Relaxed structures: P63/mmc Mg(0001) on Pm-3m Ba3SnO(100)

10 cells of Mg(0001) on 3 of Ba3SnO(100), with [1-100] along [010]; the film is strained by +3.9% and −0.1% in the plane and −0.9% along its normal. The learned potential PET-MAD placed the film on the substrate, for up to three pairs of terminations. DFT then relaxed up to 6 Å on each side of the interface, with the rest of the substrate held and the rest of the film rigid, and the same atoms of each slab alone.

The interface (Ba27Mg50O9Sn9), relaxed in r2SCAN+rVV10:
95
Lattice="5.4378 0 0 0 16.3132 0 0 0 40.32" pbc="T T F"
Ba 5.429 2.716 6.859
Ba 2.715 5.43 6.853
Ba 5.429 8.153 6.859
Ba 2.715 10.868 6.853
Ba 5.429 13.591 6.859
Ba 2.715 16.306 6.853
O 2.716 2.717 7.032
O 2.716 8.155 7.032
O 2.716 13.592 7.032
Sn 5.433 5.435 9.398
Sn 5.433 10.873 9.398
Sn 5.433 16.311 9.398
Ba 2.713 2.712 9.587
Ba 2.713 8.15 9.587
Ba 2.713 13.588 9.587
Ba 2.719 0 12.313
Ba 0 2.719 12.313
O 2.719 2.719 12.313
Ba 2.719 5.438 12.313
Ba 0 8.157 12.313
O 2.719 8.157 12.313
Ba 2.719 10.876 12.313
Ba 0 13.594 12.313
O 2.719 13.594 12.313
Sn 0 0 15.032
Ba 2.719 2.719 15.032
Sn 0 5.438 15.032
Ba 2.719 8.157 15.032
Sn 0 10.876 15.032
Ba 2.719 13.594 15.032
Ba 2.798 5.439 17.608
Ba 0.066 2.699 17.695
O 2.782 2.697 17.701
Ba 0.068 8.179 17.699
O 2.783 8.182 17.705
Ba 2.77 0.013 17.829
Ba 2.771 10.865 17.837
Ba 0.082 13.595 17.759
O 2.788 13.595 17.801
Sn 0.102 5.436 20.035
Ba 2.864 2.928 20.424
Ba 2.876 7.942 20.43
Sn 0.061 0.155 20.473
Sn 0.067 10.73 20.489
Ba 3.038 13.606 20.572
Mg 0.811 5.468 22.934
Mg 3.544 0.468 23.164
Mg 0.729 8.784 23.241
Mg 3.539 10.456 23.153
Mg 0.757 12.056 23.169
Mg 0.763 15.186 23.163
Mg 0.732 2.146 23.255
Mg 3.543 3.872 23.648
Mg 3.539 7.07 23.665
Mg 3.478 13.62 23.826
Mg 1.694 10.388 25.848
Mg 1.692 0.543 25.851
Mg 1.595 3.85 25.932
Mg 1.591 7.085 25.936
Mg 4.383 2.147 25.965
Mg 4.386 8.79 25.969
Mg 4.412 11.915 26.006
Mg 1.571 13.623 26.033
Mg 4.412 15.33 26.006
Mg 4.38 5.465 26.053
Mg 3.519 0.573 28.516
Mg 0.8 2.204 28.516
Mg 3.519 3.836 28.516
Mg 0.8 5.467 28.516
Mg 3.519 7.098 28.516
Mg 0.8 8.729 28.516
Mg 3.519 10.361 28.516
Mg 0.8 11.992 28.516
Mg 3.519 13.623 28.516
Mg 0.8 15.255 28.516
Mg 1.655 0.569 31.089
Mg 4.374 2.2 31.089
Mg 1.655 3.832 31.089
Mg 4.374 5.463 31.089
Mg 1.655 7.094 31.089
Mg 4.374 8.726 31.089
Mg 1.655 10.357 31.089
Mg 4.374 11.988 31.089
Mg 1.655 13.62 31.089
Mg 4.374 15.251 31.089
Mg 3.519 0.572 33.679
Mg 0.8 2.204 33.679
Mg 3.519 3.835 33.679
Mg 0.8 5.466 33.679
Mg 3.519 7.098 33.679
Mg 0.8 8.729 33.679
Mg 3.519 10.36 33.679
Mg 0.8 11.992 33.679
Mg 3.519 13.623 33.679
Mg 0.8 15.254 33.679

The strained slab of P63/mmc Mg(0001) alone (Mg50), relaxed in r2SCAN+rVV10:
50
Lattice="5.4378 0 0 0 16.3132 0 0 0 24" pbc="T T F"
Mg 3.749 0.579 6.842
Mg 1.027 2.208 6.842
Mg 3.746 3.84 6.842
Mg 1.028 5.472 6.843
Mg 3.747 7.106 6.839
Mg 1.029 8.737 6.836
Mg 3.747 10.366 6.839
Mg 1.028 12 6.842
Mg 3.749 13.628 6.844
Mg 1.029 15.264 6.847
Mg 1.867 0.573 9.429
Mg 4.583 2.21 9.432
Mg 1.866 3.844 9.433
Mg 4.585 5.473 9.43
Mg 1.867 7.105 9.431
Mg 4.59 8.732 9.43
Mg 1.868 10.36 9.432
Mg 4.586 11.991 9.433
Mg 1.866 13.624 9.433
Mg 4.584 15.258 9.432
Mg 3.747 0.579 12.001
Mg 1.028 2.21 12.001
Mg 3.747 3.841 12.001
Mg 1.028 5.473 12.001
Mg 3.747 7.104 12.001
Mg 1.028 8.735 12.001
Mg 3.747 10.367 12.001
Mg 1.028 11.998 12.001
Mg 3.747 13.629 12.001
Mg 1.028 15.261 12.001
Mg 1.882 0.575 14.574
Mg 4.601 2.206 14.574
Mg 1.882 3.838 14.574
Mg 4.601 5.469 14.574
Mg 1.882 7.1 14.574
Mg 4.601 8.732 14.574
Mg 1.882 10.363 14.574
Mg 4.601 11.994 14.574
Mg 1.882 13.626 14.574
Mg 4.601 15.257 14.574
Mg 3.746 0.578 17.164
Mg 1.028 2.209 17.164
Mg 3.746 3.841 17.164
Mg 1.028 5.472 17.164
Mg 3.746 7.104 17.164
Mg 1.028 8.735 17.164
Mg 3.746 10.366 17.164
Mg 1.028 11.998 17.164
Mg 3.746 13.629 17.164
Mg 1.028 15.26 17.164

The interface (Ba27Mg50O9Sn9), relaxed in r2SCAN+rVV10:
95
Lattice="5.4378 0 0 0 16.3132 0 0 0 40.96" pbc="T T F"
Ba 2.71 2.722 6.698
Ba 2.71 8.16 6.698
Ba 2.71 13.598 6.698
Sn 5.427 0.01 7.173
Sn 5.427 5.447 7.173
Sn 5.427 10.885 7.173
O 2.702 2.726 9.438
O 2.702 8.164 9.438
O 2.702 13.602 9.438
Ba 2.711 0.006 9.592
Ba 5.436 2.728 9.591
Ba 2.711 5.444 9.592
Ba 5.436 8.166 9.591
Ba 2.711 10.882 9.592
Ba 5.436 13.604 9.591
Sn 0 0 12.296
Ba 2.719 2.719 12.296
Sn 0 5.438 12.296
Ba 2.719 8.157 12.296
Sn 0 10.876 12.296
Ba 2.719 13.594 12.296
Ba 2.719 0 15.015
Ba 0 2.719 15.015
O 2.719 2.719 15.015
Ba 2.719 5.438 15.015
Ba 0 8.157 15.015
O 2.719 8.157 15.015
Ba 2.719 10.876 15.015
Ba 0 13.594 15.015
O 2.719 13.594 15.015
Ba 2.723 2.679 17.742
Ba 2.712 8.16 17.743
Ba 2.722 13.62 17.745
Sn 0.001 5.432 17.828
Sn 0.001 10.878 17.833
Sn 0.003 16.31 17.852
O 2.722 2.723 20.212
O 2.749 8.156 20.204
O 2.728 13.589 20.217
Ba 0.004 2.753 20.507
Ba 2.72 5.434 20.479
Ba 2.72 10.871 20.5
Ba 0.002 13.567 20.489
Ba 2.726 -0.001 20.578
Ba 5.423 8.146 20.576
Mg 0.018 5.064 23.776
Mg 0.017 11.505 23.816
Mg 2.74 13.208 23.838
Mg 2.736 3.369 23.882
Mg 0.002 1.725 24.032
Mg 2.727 6.688 24.017
Mg 0.006 14.866 23.975
Mg 2.716 0.137 24.145
Mg 0.001 8.299 24.149
Mg 2.723 9.903 24.062
Mg 0.876 3.414 26.525
Mg 3.603 5.018 26.525
Mg 3.601 11.571 26.536
Mg 0.881 13.174 26.51
Mg 0.844 0.129 26.617
Mg 3.579 1.786 26.599
Mg 0.864 6.628 26.583
Mg 3.563 8.288 26.623
Mg 0.859 9.952 26.598
Mg 3.587 14.792 26.584
Mg 2.734 0.134 29.115
Mg 0.015 1.766 29.115
Mg 2.734 3.397 29.115
Mg 0.015 5.028 29.115
Mg 2.734 6.66 29.115
Mg 0.015 8.291 29.115
Mg 2.734 9.922 29.115
Mg 0.015 11.554 29.115
Mg 2.734 13.185 29.115
Mg 0.015 14.816 29.115
Mg 0.87 0.131 31.688
Mg 3.589 1.762 31.688
Mg 0.87 3.393 31.688
Mg 3.589 5.024 31.688
Mg 0.87 6.656 31.688
Mg 3.589 8.287 31.688
Mg 0.87 9.918 31.688
Mg 3.589 11.55 31.688
Mg 0.87 13.181 31.688
Mg 3.589 14.812 31.688
Mg 2.734 0.134 34.278
Mg 0.015 1.765 34.278
Mg 2.734 3.396 34.278
Mg 0.015 5.028 34.278
Mg 2.734 6.659 34.278
Mg 0.015 8.29 34.278
Mg 2.734 9.922 34.278
Mg 0.015 11.553 34.278
Mg 2.734 13.184 34.278
Mg 0.015 14.816 34.278
